Relaxed point defects in AgInTeS (I212121)

Each is one defect in a periodic cell, named by the atoms that it adds and removes. Nearby atoms may have rearranged, and its site needn't be the most stable one. Unless it was free, the lattice is the bulk crystal's, which may come from another functional.

One S vacancy (Ag12In12S11Te12, charge +2), loosely relaxed in r2SCAN+rVV10:
47
Lattice="-3.0086 -9.4774 -5.9744 3.0086 -9.4774 5.9744 -12.0342 0 0" pbc="T T T"
Ag -8.679 -7.922 -4.927
Ag -2.619 -7.861 -4.942
In -11.939 -11.178 -4.577
In -5.939 -11.155 -4.508
Te -10.506 -9.294 -3.148
Te -4.348 -9.341 -3.141
Te -1.583 -6.193 -3.004
Te -7.682 -12.644 -2.911
Te -7.695 -6.276 -2.925
Te -1.7 -12.385 -2.813
In -12.745 -14.724 -1.866
Ag -8.62 -10.443 -1.614
In -5.964 -7.846 -1.458
In -6.037 -14.305 -1.437
In -12.147 -7.929 -1.365
Ag -9.353 -4.66 -1.223
Ag -3.52 -10.934 -1.076
Ag -3.105 -4.669 -1.092
S -7.45 -15.902 -0.099
S -1.734 -9.317 -0.093
S -7.567 -3.16 -0.077
S -4.511 -12.945 -0.002
S -10.53 -6.546 0
S -4.509 -6.424 -0.003
S -10.529 -0.368 -0.001
S -4.516 -0.396 0.005
S -1.575 -15.902 0.082
S -7.287 -9.316 0.082
S -1.451 -3.164 0.068
Ag -5.508 -10.929 1.066
Ag -5.92 -4.668 1.081
Ag 0.33 -4.652 1.231
In -2.98 -14.302 1.429
In -8.906 -7.931 1.36
In -3.052 -7.847 1.448
Ag -0.398 -10.436 1.606
In -8.312 -14.72 1.844
Te -7.313 -12.398 2.809
Te -1.332 -12.639 2.9
Te -1.321 -6.287 2.925
Te -7.431 -6.194 2.996
Te -4.668 -9.34 3.13
Te 1.489 -9.298 3.143
In -3.078 -11.153 4.498
In -9.109 -11.185 4.569
Ag -6.411 -7.871 4.929
Ag -0.347 -7.942 4.93

One S vacancy (Ag12In12S11Te12, charge -2), loosely relaxed in r2SCAN+rVV10:
47
Lattice="-3.0086 -9.4774 -5.9744 3.0086 -9.4774 5.9744 -12.0342 0 0" pbc="T T T"
Ag -2.976 -7.627 -4.802
Ag -9.083 -7.996 -4.693
In -12.071 -10.969 -4.591
In -6.031 -10.997 -4.52
Te -1.748 -12.627 -3.258
Te -13.418 -6.119 -3.112
Te -4.352 -9.37 -3.01
Te -7.643 -12.661 -2.887
Te -7.708 -6.294 -2.913
Te -10.367 -9.714 -2.778
In -12.068 -7.922 -1.469
In -5.973 -14.309 -1.371
In -6.046 -7.903 -1.363
Ag -2.957 -11.067 -1.223
Ag -2.999 -4.8 -1.243
In -12.119 -13.649 -1.143
Ag -9.603 -11.914 -1.011
Ag -8.954 -4.749 -0.864
S -1.588 -15.63 -0.14
S -1.617 -2.915 -0.082
S -10.531 -18.925 -0.001
S -4.508 -12.769 -0.006
S -7.539 -9.366 -0.02
S -1.48 -9.357 0.014
S -10.527 -6.556 -0.001
S -4.515 -6.431 -0.002
S -4.511 -0.088 -0.002
S -7.437 -15.622 0.132
S -7.408 -2.911 0.07
Ag -0.067 -4.744 0.858
Ag -11.437 -11.929 1.005
In -8.93 -13.639 1.14
Ag -6.044 -11.064 1.218
Ag -6.039 -4.792 1.228
In -3.049 -14.313 1.361
In -2.974 -7.896 1.355
In -8.984 -7.927 1.462
Te 1.343 -9.716 2.766
Te -1.379 -12.659 2.873
Te -1.312 -6.293 2.906
Te -4.665 -9.362 3.004
Te -7.633 -6.125 3.104
Te -7.263 -12.624 3.253
In -2.987 -10.995 4.512
In -8.986 -10.972 4.584
Ag 0.055 -8.006 4.682
Ag -6.051 -7.634 4.803

One S vacancy (Ag12In12S11Te12, charge -1, atomic moments summing to 0.7 μB), loosely relaxed in r2SCAN+rVV10:
47
Lattice="-3.0086 -9.4774 -5.9744 3.0086 -9.4774 5.9744 -12.0342 0 0" pbc="T T T"
Ag -2.969 -7.692 -4.842
Ag -9.059 -7.989 -4.679
In -12.048 -10.989 -4.561
In -6.033 -10.985 -4.501
Te -1.705 -12.621 -3.134
Te -13.485 -6.157 -3.102
Te -4.356 -9.36 -2.998
Te -7.663 -12.653 -2.875
Te -7.702 -6.274 -2.927
Te -10.351 -9.71 -2.758
In -12.049 -7.906 -1.458
In -5.981 -14.302 -1.366
In -6.047 -7.872 -1.36
In -12.043 -13.773 -1.169
Ag -3 -11.025 -1.177
Ag -2.996 -4.75 -1.211
Ag -9.617 -11.946 -1.012
Ag -9.005 -4.699 -0.93
S -1.549 -15.622 -0.135
S -4.51 -12.772 -0.004
S -7.551 -9.332 -0.026
S -1.469 -9.33 0.017
S -10.529 -6.502 -0.001
S -4.51 -6.406 -0.002
S -7.441 -2.925 0.026
S -1.582 -2.924 -0.038
S -4.511 -0.1 -0.002
S -10.53 -0.043 0.002
S -7.475 -15.621 0.125
Ag -0.027 -4.696 0.922
Ag -11.425 -11.959 1.008
In -9.007 -13.769 1.16
Ag -6.013 -11.018 1.168
Ag -6.03 -4.744 1.199
In -3.037 -14.3 1.358
In -9.003 -7.907 1.449
In -2.973 -7.874 1.355
Te 1.328 -9.712 2.746
Te -1.354 -12.65 2.864
Te -1.316 -6.281 2.922
Te -4.664 -9.357 2.996
Te -7.309 -12.617 3.124
Te -7.567 -6.159 3.093
In -2.985 -10.986 4.493
In -9.004 -10.988 4.555
Ag 0.038 -7.999 4.672
Ag -6.064 -7.697 4.842

One Te vacancy (Ag12In12S12Te11, charge +2), relaxed in r2SCAN+rVV10:
47
Lattice="-3.0086 -9.4774 -5.9744 3.0086 -9.4774 5.9744 -12.0342 0 0" pbc="T T T"
In -5.956 -11.115 -4.579
Te -4.385 -9.404 -3.067
Te -1.561 -6.465 -3.089
Te -7.748 -12.5 -2.973
Te -7.8 -6.307 -2.943
Te -1.553 -12.302 -2.668
In -6.11 -14.179 -1.49
In -6.085 -7.904 -1.472
In -12.069 -14.265 -1.382
Ag -3.036 -4.809 -1.233
Ag -9.158 -4.528 -1.133
In -12.298 -7.542 -0.973
Ag -3.422 -10.814 -0.912
Ag -8.855 -11.243 -0.726
S -7.493 -15.742 -0.079
S -4.44 -6.596 -0.084
S -10.555 -0.337 -0.128
S -1.521 -15.728 0.007
S -4.505 -12.89 -0.035
S -7.54 -9.319 0.019
S -7.311 -3.161 0.023
S -1.482 -3.134 -0.017
S -4.515 -0.254 -0.02
S -10.511 -12.907 0.075
S -1.493 -9.372 0.091
S -10.439 -6.391 0.086
Ag -5.595 -17.172 0.815
Ag 0.091 -17.463 0.934
In -9.377 -2.238 0.92
Ag -5.805 -10.989 0.991
Ag 0.182 -11.055 1.147
Ag -5.667 -4.835 1.136
Ag 0.378 -4.411 1.272
In -8.893 -14.309 1.415
In -3.035 -14.307 1.448
In -8.972 -7.921 1.523
In -3.015 -7.911 1.523
Te -1.354 -12.667 2.91
Te -7.389 -12.525 2.881
Te -1.36 -6.142 2.87
Te 1.248 -9.344 3.034
Te -7.367 -6.223 2.958
Te -4.707 -9.448 3.051
In -9.21 -11.112 4.431
In -3.003 -11.089 4.473
Ag -6.24 -7.869 4.88
Ag -0.298 -7.768 4.864

One Te vacancy (Ag12In12S12Te11, charge -2), loosely relaxed in r2SCAN+rVV10:
47
Lattice="-3.0086 -9.4774 -5.9744 3.0086 -9.4774 5.9744 -12.0342 0 0" pbc="T T T"
Ag -9.429 -8.396 -4.721
In -6.043 -11.076 -4.57
In -11.331 -10.432 -4.551
Te -13.287 -12.249 -3.057
Te -4.393 -9.404 -3.064
Te -7.886 -6.509 -3.071
Te -7.842 -12.375 -2.854
Te -13.305 -6.643 -2.806
In -6.201 -14.175 -1.415
In -12.105 -14.148 -1.448
In -11.484 -8.55 -1.387
In -6.1 -7.926 -1.43
Ag -2.914 -4.923 -1.268
Ag -3.082 -11.095 -1.231
Ag -9.651 -10.602 -1.136
Ag -9.191 -4.716 -1.05
S -1.546 -15.694 -0.081
S -7.486 -3.052 -0.076
S -4.542 -0.199 -0.069
S -7.521 -15.727 0.041
S -10.473 -12.879 0
S -4.547 -12.825 -0.037
S -7.555 -9.378 0.01
S -1.588 -9.401 0.019
S -4.571 -6.476 -0.023
S -1.549 -3.09 0.015
S -10.556 -6.511 0.087
S -10.592 -0.228 0.114
Ag 0.195 -17.178 1.11
Ag 0.089 -11.062 1.087
Ag -5.885 -4.614 1.143
Ag -5.883 -10.988 1.188
Ag 0.425 -4.465 1.191
In -3.14 -14.38 1.369
In -8.982 -7.856 1.446
In -2.974 -7.889 1.368
In -9.04 -14.317 1.494
Te -1.358 -12.823 2.862
Te -1.438 -6.066 2.861
Te -7.427 -12.593 2.985
Te 1.359 -9.459 2.991
Te -7.357 -6.254 3.002
Te -4.598 -9.403 3.081
In -2.97 -11.208 4.463
In -9.067 -11.041 4.637
Ag -0.227 -7.824 4.67
Ag -6.26 -7.913 4.938

One Te vacancy (Ag12In12S12Te11, charge +1, atomic moments summing to 0.6 μB), loosely relaxed in r2SCAN+rVV10:
47
Lattice="-3.0086 -9.4774 -5.9744 3.0086 -9.4774 5.9744 -12.0342 0 0" pbc="T T T"
In -5.946 -11.122 -4.598
Te -13.44 -6.727 -3.267
Te -4.372 -9.427 -3.069
Te -7.731 -12.513 -2.99
Te -7.776 -6.337 -2.987
Te -1.508 -12.233 -2.628
In -6.092 -14.172 -1.477
In -6.051 -7.895 -1.476
In -12.034 -14.211 -1.397
Ag -2.77 -5.051 -1.36
Ag -9.017 -4.486 -1.228
Ag -9.263 -17.405 -0.945
Ag -3.413 -10.808 -0.861
Ag -8.801 -11.22 -0.76
In -0.591 -7.037 -0.582
S -7.492 -15.716 -0.087
S -1.557 -15.661 -0.061
S -4.44 -6.578 -0.07
S -1.487 -3.144 -0.051
S -10.603 -0.388 -0.067
S -4.52 -12.868 -0.003
S -7.528 -9.275 0.017
S -4.481 -0.242 -0.044
S -10.505 -12.831 0.067
S -1.554 -9.328 0.082
S -10.333 -6.249 0.08
S -7.244 -3.137 0.065
Ag -5.589 -17.154 0.742
Ag -0.058 -17.467 0.813
In -9.464 -2.41 0.835
Ag -5.847 -10.959 1
Ag 0.036 -11.043 1.113
Ag -5.755 -4.902 1.193
In -8.955 -14.312 1.405
Ag 0.334 -4.38 1.382
In -3.023 -14.282 1.451
In -3.097 -8.001 1.545
In -8.988 -7.836 1.479
Te -7.414 -12.542 2.85
Te -1.408 -6.189 2.857
Te -1.279 -12.762 2.969
Te 1.27 -9.358 2.963
Te -4.743 -9.507 3.142
Te -7.336 -6.296 3.062
In -9.202 -11.097 4.415
In -2.944 -11.133 4.471
Ag -0.225 -7.796 4.811

One Te vacancy (Ag12In12S12Te11, charge -1, atomic moments summing to 0.7 μB), relaxed in r2SCAN+rVV10:
47
Lattice="-3.0086 -9.4774 -5.9744 3.0086 -9.4774 5.9744 -12.0342 0 0" pbc="T T T"
S -13.448 -9.679 -5.836
Ag -2.813 -7.764 -4.857
In -6.049 -11.054 -4.546
In -11.446 -10.732 -4.443
Ag -9.5 -8.682 -4.192
Te -7.864 -6.52 -3.059
Te -13.379 -12.385 -3.033
Te -4.381 -9.411 -3.036
Te -7.818 -12.436 -2.874
Te -13.391 -6.478 -2.863
Ag -9.607 -10.32 -1.86
In -11.546 -8.261 -1.523
In -12.056 -14.207 -1.412
In -6.189 -14.213 -1.355
In -6.096 -7.935 -1.406
Ag -3.061 -11.082 -1.194
Ag -2.982 -4.842 -1.212
Ag -9.131 -4.742 -1.129
S -1.534 -15.71 -0.053
S -10.457 -12.764 -0.107
S -7.68 -9.406 -0.098
S -1.441 -9.373 -0.077
S -7.469 -3.074 -0.058
S -4.543 -12.812 -0.025
S -4.54 -6.511 -0.012
S -1.55 -3.031 0.014
S -10.535 -6.491 0.08
S -4.655 -0.152 0.064
S -7.488 -15.716 0.155
Ag 0.091 -11.066 1.091
Ag -5.97 -10.948 1.116
Ag -5.889 -4.682 1.163
Ag 0.26 -4.535 1.18
In -2.883 -7.908 1.328
In -3.131 -14.367 1.367
In -9.056 -14.188 1.419
In -9.018 -7.918 1.462
Te -1.378 -12.785 2.88
Te -1.428 -6.115 2.915
Te -7.405 -12.56 2.986
Te -4.566 -9.413 2.982
Te -7.352 -6.329 3.001
Te 1.343 -9.486 3.063
In -2.976 -11.155 4.483
In -8.99 -11.012 4.679
Ag -0.257 -7.875 4.76
Ag -6.073 -7.885 4.946

One Ag vacancy (Ag11In12S12Te12, charge -1), loosely relaxed in r2SCAN+rVV10:
47
Lattice="-3.0086 -9.4774 -5.9744 3.0086 -9.4774 5.9744 -12.0342 0 0" pbc="T T T"
Ag -8.78 -7.82 -4.874
In -11.969 -11.118 -4.575
In -5.895 -11.089 -4.54
Te -4.301 -9.271 -3.232
Te -1.745 -6.483 -3.141
Te -10.376 -9.417 -3.045
Te -1.637 -12.556 -2.903
Te -7.632 -12.535 -2.924
Te -7.663 -6.214 -2.901
In -6.006 -7.957 -1.493
In -12.136 -7.929 -1.464
In -12.154 -14.289 -1.368
In -6.089 -14.266 -1.418
Ag -3.065 -4.83 -1.261
Ag -3.343 -10.888 -1.216
Ag -9.268 -11.005 -1.07
Ag -9.292 -4.676 -1.071
Ag -3.179 -17.256 -1.01
S -7.536 -15.74 -0.006
S -10.539 -12.894 0.002
S -4.537 -12.818 -0.044
S -7.506 -9.377 -0.036
S -1.514 -9.426 -0.002
S -10.57 -6.581 0.003
S -4.492 -6.565 -0.007
S -7.491 -3.131 0.007
S -1.513 -3.119 -0.044
S -4.488 -0.243 0.015
S -1.502 -15.699 0.128
S -10.57 -0.247 0.117
Ag -5.827 -10.975 1.1
Ag 0.255 -10.977 1.109
Ag -5.773 -4.713 1.138
Ag 0.218 -4.659 1.102
In -2.995 -14.191 1.403
In -2.964 -7.961 1.432
In -8.97 -7.937 1.418
In -9.049 -14.326 1.454
Te -7.417 -12.603 2.896
Te -1.346 -12.561 2.936
Te -1.365 -6.261 2.94
Te -7.4 -6.249 2.966
Te -4.659 -9.423 3.086
Te 1.397 -9.403 3.092
In -9.011 -11.088 4.604
In -3.028 -11.106 4.576
Ag -6.301 -7.902 4.928

One In vacancy (Ag12In11S12Te12, charge -3), loosely relaxed in r2SCAN+rVV10:
47
Lattice="-3.0086 -9.4774 -5.9744 3.0086 -9.4774 5.9744 -12.0342 0 0" pbc="T T T"
Ag -2.808 -7.81 -4.768
In -5.992 -11.086 -4.555
In -12.008 -11.107 -4.543
Te -10.389 -9.364 -3.127
Te -4.424 -9.4 -2.999
Te -7.665 -6.275 -2.995
Te -7.654 -12.557 -2.895
Te -1.683 -12.591 -2.916
Te -1.598 -6.217 -2.835
In -5.925 -14.296 -1.509
In -12.093 -14.286 -1.427
In -12.13 -8.056 -1.342
In -6.022 -7.8 -1.311
Ag -9.271 -4.704 -1.173
Ag -9.272 -10.955 -1.119
Ag -3.128 -10.885 -0.991
Ag -3.447 -4.742 -0.972
S -7.514 -15.709 -0.058
S -4.49 -0.296 -0.084
S -1.531 -15.736 0
S -10.485 -12.932 -0.015
S -4.513 -12.827 0.005
S -7.54 -9.385 -0.005
S -10.535 -6.556 -0.01
S -7.561 -3.113 0.001
S -1.511 -3.1 0.015
S -10.541 -0.206 0.019
S -1.42 -9.418 0.122
S -4.505 -6.652 0.186
Ag -5.743 -17.319 0.94
Ag 0.281 -11.021 0.984
Ag -5.735 -4.653 0.994
Ag -5.673 -10.842 1.206
Ag 0.035 -4.859 1.318
In -8.926 -14.309 1.438
In -2.953 -14.204 1.415
In -8.993 -7.933 1.429
Te -1.684 -6.462 2.726
Te -7.376 -12.499 2.886
Te -4.32 -9.226 2.891
Te -7.371 -6.259 2.94
Te -1.347 -12.58 2.962
Te 1.339 -9.402 3.076
In -3.203 -11.059 4.464
In -9.091 -11.09 4.578
Ag -6.057 -8.054 4.683
Ag -0.372 -7.685 4.778

One In vacancy (Ag12In11S12Te12, charge -2, atomic moments summing to 0.6 μB), relaxed in r2SCAN+rVV10:
47
Lattice="-3.0086 -9.4774 -5.9744 3.0086 -9.4774 5.9744 -12.0342 0 0" pbc="T T T"
Ag -2.798 -7.796 -4.746
In -12.031 -11.124 -4.549
In -5.965 -11.092 -4.539
Te -10.416 -9.395 -3.102
Te -1.723 -12.663 -2.953
Te -4.397 -9.403 -2.995
Te -7.675 -6.285 -2.975
Te -7.65 -12.581 -2.917
Te -1.586 -6.185 -2.83
In -5.976 -14.321 -1.493
In -12.09 -14.291 -1.412
In -12.161 -8.059 -1.347
In -6.005 -7.805 -1.322
Ag -9.227 -10.96 -1.119
Ag -9.25 -4.726 -1.143
Ag -3.086 -10.925 -1.025
Ag -3.459 -4.735 -0.993
S -7.55 -3.045 -0.058
S -4.458 -0.258 -0.054
S -7.517 -15.72 -0.022
S -1.535 -15.735 0.013
S -10.475 -12.919 -0.023
S -4.514 -12.842 -0.025
S -7.51 -9.382 0.012
S -10.555 -6.567 0.003
S -1.51 -3.124 0.018
S -10.529 -0.189 0.013
S -1.445 -9.424 0.126
S -4.513 -6.634 0.184
Ag -5.767 -4.626 0.938
Ag -5.778 -17.343 0.996
Ag 0.276 -11.016 0.969
Ag -5.634 -10.819 1.194
Ag -0.024 -4.936 1.271
In -8.915 -14.268 1.446
In -2.977 -14.213 1.423
In -8.985 -7.94 1.442
Te -1.805 -6.644 2.738
Te -1.355 -12.562 2.94
Te -7.327 -12.479 2.904
Te -4.286 -9.075 2.884
Te -7.371 -6.229 2.915
Te 1.343 -9.422 3.072
In -3.123 -10.987 4.466
In -9.08 -11.093 4.586
Ag -6.103 -7.989 4.717
Ag -0.327 -7.689 4.78

One interstitial S atom (Ag12In12S13Te12, charge -2), relaxed in r2SCAN+rVV10:
49
Lattice="-3.0086 -9.4774 -5.9744 3.0086 -9.4774 5.9744 -12.0342 0 0" pbc="T T T"
In -6.167 -11.37 -4.772
Ag -3.068 -7.883 -4.753
Ag -8.667 -7.753 -4.734
In -12.2 -10.929 -4.472
Te -4.504 -9.649 -3.171
Te -10.415 -9.364 -3.029
Te -1.69 -6.287 -2.962
Te -1.699 -12.555 -2.804
Te -7.536 -6.229 -2.752
Te -7.58 -12.293 -2.421
Ag -2.771 -4.177 -1.722
In -6.114 -14.355 -1.435
In -12.09 -14.313 -1.442
In -5.988 -8.144 -1.4
In -12.117 -7.907 -1.404
Ag -9.343 -4.636 -1.114
Ag -3.379 -11.013 -1.02
Ag -9.472 -10.888 -0.93
S -1.556 -15.807 -0.094
S -1.467 -9.474 -0.084
S -1.155 -2.948 -0.093
S -10.531 -18.934 -0.006
S -4.515 -13.051 -0.007
S -10.534 -12.997 0.006
S -4.497 -6.846 -0.019
S -10.534 -6.55 0
S -4.52 -3.648 0.018
S -4.514 -0.093 -0.006
S -7.47 -15.813 0.076
S -7.555 -9.459 0.077
S -7.885 -2.944 0.081
Ag -5.649 -11.007 1.003
Ag 0.432 -10.891 0.954
Ag 0.305 -4.627 1.105
In -8.958 -14.316 1.43
In -2.912 -14.35 1.417
In -3.034 -8.15 1.385
In -8.932 -7.888 1.399
Ag -6.29 -4.087 1.774
Te -1.428 -12.325 2.449
Te -1.488 -6.235 2.74
Te -7.322 -12.554 2.794
Te -7.313 -6.269 2.949
Te 1.404 -9.353 3.024
Te -4.513 -9.657 3.155
In -8.863 -10.938 4.466
Ag -5.955 -7.898 4.733
Ag -0.359 -7.758 4.724
In -2.859 -11.379 4.771

One interstitial S atom (Ag12In12S13Te12, charge -1, atomic moments summing to 0.7 μB), loosely relaxed in r2SCAN+rVV10:
49
Lattice="-3.0086 -9.4774 -5.9744 3.0086 -9.4774 5.9744 -12.0342 0 0" pbc="T T T"
Ag -2.998 -7.884 -4.794
In -6.108 -11.241 -4.745
Ag -8.708 -7.723 -4.72
In -12.157 -10.977 -4.476
Te -4.459 -9.599 -3.134
Te -10.407 -9.392 -3.034
Te -1.668 -6.29 -2.962
Te -1.712 -12.54 -2.815
Te -7.572 -6.207 -2.749
Te -7.638 -12.336 -2.54
Ag -2.857 -4.318 -1.589
In -6.105 -14.357 -1.438
In -12.113 -14.298 -1.435
In -5.988 -8.082 -1.397
In -12.107 -7.952 -1.39
Ag -9.379 -4.641 -1.106
Ag -3.387 -11.021 -1.014
Ag -9.447 -10.913 -0.93
S -1.536 -15.802 -0.066
S -1.193 -2.992 -0.065
S -10.531 -12.997 0.004
S -4.513 -13.048 -0.004
S -7.527 -9.474 0.042
S -1.497 -9.484 -0.049
S -4.506 -6.749 -0.008
S -10.529 -6.579 -0.001
S -4.517 -3.505 0.009
S -7.841 -2.98 0.049
S -10.534 -0.059 -0.004
S -4.515 -0.03 -0.002
S -7.491 -15.809 0.055
Ag 0.411 -10.914 0.946
Ag -5.643 -11.015 0.997
Ag 0.349 -4.637 1.097
In -2.921 -14.352 1.428
In -8.938 -14.299 1.428
In -3.03 -8.085 1.386
In -8.942 -7.942 1.388
Ag -6.203 -4.255 1.619
Te -1.379 -12.366 2.552
Te -1.448 -6.213 2.744
Te -7.312 -12.545 2.804
Te 1.394 -9.381 3.029
Te -7.346 -6.286 2.951
Te -4.56 -9.604 3.123
In -8.904 -10.988 4.468
In -2.911 -11.244 4.735
Ag -0.313 -7.733 4.718
Ag -6.029 -7.898 4.78

One interstitial Te atom (Ag12In12S12Te13, charge -2), loosely relaxed in r2SCAN+rVV10:
49
Lattice="-3.0086 -9.4774 -5.9744 3.0086 -9.4774 5.9744 -12.0342 0 0" pbc="T T T"
Ag -3.122 -7.853 -4.831
Ag -8.616 -7.763 -4.76
In -12.269 -10.87 -4.413
Te -4.457 -9.71 -3.249
Te -10.425 -9.334 -3.031
Te -1.7 -6.314 -3.008
Te -1.741 -12.549 -2.782
Te -7.504 -6.25 -2.743
Te -7.524 -12.137 -2.348
Ag -2.587 -3.991 -1.984
In -6.073 -8.331 -1.478
In -12.098 -14.306 -1.442
In -6.121 -14.316 -1.447
In -12.096 -7.858 -1.38
Ag -9.281 -4.595 -1.138
In -5.9 -1.982 -1.144
Ag -3.375 -10.973 -0.993
Ag -9.586 -10.934 -0.951
S -1.079 -2.903 -0.235
S -1.614 -15.794 -0.133
S -1.392 -9.493 -0.084
S -4.51 -7.187 -0.051
S -10.524 -18.883 -0.006
S -4.507 -13.035 -0.007
S -10.539 -6.461 0
S -4.521 -0.16 -0.006
S -7.42 -15.8 0.083
S -10.578 -13.016 0.065
S -7.673 -9.481 0.085
Te -4.476 -4.141 0.064
S -7.937 -2.922 0.198
Ag -5.647 -10.945 0.947
Ag 0.494 -10.847 1.035
Ag 0.239 -4.567 1.106
In -3.099 -1.941 1.153
In -8.936 -14.323 1.431
In -2.901 -14.331 1.421
In -8.946 -7.808 1.387
In -2.995 -8.3 1.453
Ag -6.445 -3.845 2.051
Te -1.478 -12.216 2.424
Te -7.252 -12.553 2.743
Te -1.526 -6.24 2.708
Te -7.279 -6.256 2.979
Te 1.438 -9.279 3.064
Te -4.553 -9.728 3.229
In -8.757 -10.881 4.384
Ag -0.461 -7.755 4.74
Ag -5.917 -7.874 4.776

One interstitial Te atom (Ag12In12S12Te13, charge -1, atomic moments summing to 0.7 μB), loosely relaxed in r2SCAN+rVV10:
49
Lattice="-3.0086 -9.4774 -5.9744 3.0086 -9.4774 5.9744 -12.0342 0 0" pbc="T T T"
In -6.041 -11.255 -4.814
Ag -3.086 -7.841 -4.834
Ag -8.668 -7.738 -4.722
In -12.26 -10.885 -4.421
Te -4.426 -9.649 -3.179
Te -10.412 -9.378 -3.022
Te -1.688 -6.328 -2.977
Te -1.727 -12.558 -2.788
Te -7.54 -6.226 -2.731
Te -7.586 -12.238 -2.484
Ag -2.495 -3.993 -1.896
In -12.102 -14.336 -1.454
In -6.11 -14.335 -1.451
In -6.072 -8.249 -1.45
In -12.094 -7.917 -1.376
In -5.95 -1.836 -1.157
Ag -9.338 -4.615 -1.129
Ag -3.37 -11.012 -0.991
Ag -9.536 -10.971 -0.933
S -1.05 -2.885 -0.157
S -1.606 -15.799 -0.115
S -1.428 -9.52 -0.062
S -10.524 -18.897 -0.006
S -10.573 -13.044 0.046
S -4.509 -13.045 -0.007
S -4.548 -7.062 -0.011
S -10.534 -6.521 -0.005
S -4.518 -0.07 -0.009
S -7.436 -15.794 0.073
S -7.628 -9.525 0.056
Te -4.462 -3.969 0.087
S -7.944 -2.914 0.13
Ag -5.647 -10.987 0.96
Ag 0.447 -10.92 1.003
Ag 0.305 -4.602 1.102
In -2.918 -14.351 1.428
In -8.944 -14.335 1.44
In -2.993 -8.223 1.421
In -8.953 -7.888 1.371
Ag -6.525 -3.917 1.962
Te -1.43 -12.318 2.543
Te -1.503 -6.209 2.695
Te -7.272 -12.561 2.752
Te 1.409 -9.334 3.034
Te -7.31 -6.308 2.958
Te -4.569 -9.672 3.169
In -8.768 -10.881 4.382
Ag -0.41 -7.729 4.689
Ag -5.932 -7.873 4.789

One interstitial Ag atom (Ag13In12S12Te12, charge +1), loosely relaxed in r2SCAN+rVV10:
49
Lattice="-3.0086 -9.4774 -5.9744 3.0086 -9.4774 5.9744 -12.0342 0 0" pbc="T T T"
Ag -8.786 -7.78 -4.869
In -11.963 -11.129 -4.543
In -5.963 -10.982 -4.547
Te -10.354 -9.414 -3.072
Te -4.33 -9.335 -3.059
Te -1.686 -12.568 -2.951
Te -1.643 -6.268 -2.929
Te -7.672 -6.2 -2.894
Te -7.672 -12.478 -2.847
In -12.109 -14.259 -1.483
In -6.108 -7.945 -1.453
In -12.066 -7.958 -1.448
In -6.062 -14.275 -1.347
Ag -3.29 -4.696 -1.224
Ag -3.259 -10.992 -1.121
Ag -9.319 -4.665 -1.065
Ag -3.068 -17.458 -0.885
Ag -9.447 -10.898 -0.927
S -1.561 -3.019 -0.061
S -7.543 -15.759 -0.005
S -1.486 -15.714 0.002
S -10.528 -12.947 -0.022
S -4.49 -12.882 -0.001
S -1.469 -9.468 -0.037
S -7.539 -9.415 -0.016
S -10.577 -6.551 0.011
S -4.475 -6.631 -0.002
S -7.52 -3.13 -0.008
S -10.527 -0.286 0.003
S -4.588 -0.247 0.017
Ag 0.276 -17.296 1.018
Ag -5.761 -10.968 1.05
Ag 0.324 -10.991 1.021
Ag -5.749 -4.65 1.099
Ag 0.086 -4.695 1.102
In -8.966 -14.276 1.439
In -2.939 -14.255 1.442
In -2.931 -8.086 1.428
In -8.965 -7.904 1.402
Ag -2.989 -4.746 1.577
Te -7.345 -12.567 2.878
Te -1.354 -12.496 2.863
Te -7.354 -6.233 2.903
Te 1.365 -9.384 3.03
Te -1.293 -6.409 3.029
Te -4.699 -9.404 3.078
In -9.036 -11.084 4.478
In -3.096 -11.128 4.524
Ag -6.327 -7.831 4.915

One interstitial In atom (Ag12In13S12Te12, charge +3), relaxed in r2SCAN+rVV10:
49
Lattice="-3.0086 -9.4774 -5.9744 3.0086 -9.4774 5.9744 -12.0342 0 0" pbc="T T T"
In -5.922 -11.098 -4.573
In -12.106 -10.859 -4.59
Te -1.647 -12.68 -3.175
Te -10.233 -9.431 -3.181
Te -7.645 -12.702 -2.963
Te -4.35 -9.424 -3.036
Te -1.69 -6.382 -2.944
Te -7.651 -6.186 -2.835
In -11.894 -7.937 -1.591
In -6.052 -7.942 -1.432
In -12.163 -14.058 -1.331
Ag -2.983 -11.075 -1.319
Ag -9.259 -10.996 -1.155
Ag -3.298 -17.144 -1.083
In -5.935 -13.959 -1.063
Ag -2.908 -4.774 -0.998
Ag -9.226 -4.706 -1.001
S -1.147 -9.64 -0.226
S -7.719 -2.757 -0.221
S -7.494 -9.469 -0.058
S -1.558 -15.621 -0.016
S -10.435 -12.877 -0.026
S -4.297 -6.695 0.049
S -10.571 -6.554 0.013
S -1.387 -2.971 -0.001
S -4.419 -0.155 0.045
S -7.432 -15.608 0.071
S -4.287 -12.671 0.15
Ag 0.041 -17.307 1.016
Ag -5.69 -17.191 1.085
In -2.651 -8.361 1.146
Ag -0.114 -4.882 1.095
Ag -5.986 -11.076 1.177
Ag 0.356 -11.116 1.25
In -9.099 -8.127 1.268
Ag -6.936 -4.384 1.331
In -9.034 -14.272 1.524
In -2.876 -14.223 1.59
In -4.672 -6.126 2.51
Te -4.477 -9.507 2.904
Te -1.697 -6.269 2.943
Te -7.405 -12.606 2.994
Te -7.605 -6.384 2.973
Te -1.191 -12.634 3.072
Te 1.283 -9.313 3.114
In -9.005 -10.945 4.517
In -2.85 -11.044 4.585
Ag -5.81 -7.793 4.65
S -7.435 -9.408 5.819
